Relaxed structures: I-42d AgGaS2(110) on P41212 SiO2(101)

2 cells of AgGaS2(110) on 2 of SiO2(101), with [1-10] along [10-1]; the film is strained by +4.3% and −3.9% in the plane and +0.5% along its normal. The learned potential PET-MAD placed the film on the substrate, for up to three pairs of terminations. DFT then relaxed up to 6 Å on each side of the interface, with the rest of the substrate held and the rest of the film rigid, and the same atoms of each slab alone.

The strained slab of I-42d AgGaS2(110) alone (22 Ag, 22 Ga and 44 S atoms), relaxed in r2SCAN+rVV10:
88
Lattice="0 8.4577 0 -9.9073 0 0 0 0 34.56" pbc="T T F"
S -1.007 2.963 6.584
S -5.96 7.192 6.585
S -5.919 3.382 7.221
S -0.965 7.611 7.221
Ag -5.092 0.855 7.523
Ag -0.138 5.082 7.523
Ga -0.148 1.234 7.563
Ga -5.101 5.463 7.563
Ag -1.984 3.158 8.911
Ag -6.937 7.387 8.911
S -8.316 1.206 8.991
S -3.362 5.435 8.991
Ga -7.146 3.185 9.112
Ga -2.193 7.414 9.112
S -3.341 0.936 9.325
S -8.294 5.165 9.325
S -5.868 3.025 11.009
S -0.914 7.254 11.01
Ag -9.644 1.097 11.193
Ga -4.656 1.096 11.18
Ga -9.609 5.325 11.18
Ag -4.69 5.326 11.193
S -0.936 3.392 11.287
S -5.89 7.621 11.287
S -3.381 1.262 13.053
S -8.335 5.49 13.053
Ag -7.139 3.203 13.2
Ga -2.171 3.2 13.209
Ga -7.125 7.428 13.209
Ag -2.185 7.432 13.2
S -8.327 0.913 13.363
S -3.373 5.141 13.363
S -0.893 3.031 15.088
S -5.847 7.259 15.088
Ga -9.604 1.085 15.243
Ag -4.659 1.096 15.247
Ag -9.613 5.324 15.247
Ga -4.65 5.314 15.243
S -5.86 3.375 15.395
S -0.907 7.604 15.395
S -8.335 1.262 17.127
S -3.381 5.49 17.127
Ga -7.125 3.2 17.282
Ag -2.185 3.203 17.273
Ag -7.139 7.432 17.273
Ga -2.171 7.428 17.282
S -3.373 0.913 17.436
S -8.327 5.141 17.436
S -5.847 3.031 19.162
S -0.893 7.259 19.162
Ag -9.613 1.096 19.321
Ga -4.65 1.085 19.316
Ga -9.604 5.314 19.316
Ag -4.659 5.324 19.321
S -0.907 3.375 19.468
S -5.86 7.604 19.468
S -3.381 1.262 21.2
S -8.335 5.49 21.2
Ag -7.139 3.203 21.347
Ag -2.185 7.432 21.347
Ga -2.171 3.2 21.356
Ga -7.125 7.428 21.356
S -8.327 0.913 21.51
S -3.373 5.141 21.51
S -0.92 3.023 23.267
S -5.874 7.252 23.267
Ga -9.603 1.084 23.384
Ag -4.686 1.101 23.372
Ag -9.639 5.329 23.372
Ga -4.65 5.313 23.384
S -5.877 3.389 23.537
S -0.923 7.617 23.537
S -8.293 1.244 25.237
S -3.339 5.473 25.237
Ga -7.147 3.229 25.445
Ga -2.194 7.457 25.445
S -3.362 0.977 25.569
Ag -1.97 3.266 25.631
S -8.316 5.206 25.569
Ag -6.924 7.495 25.631
Ga -5.103 0.95 26.996
Ag -0.14 1.327 27.042
Ga -0.149 5.179 26.996
Ag -5.093 5.556 27.042
S -5.915 3.026 27.327
S -0.962 7.255 27.327
S -1.004 3.454 27.978
S -5.958 7.683 27.978
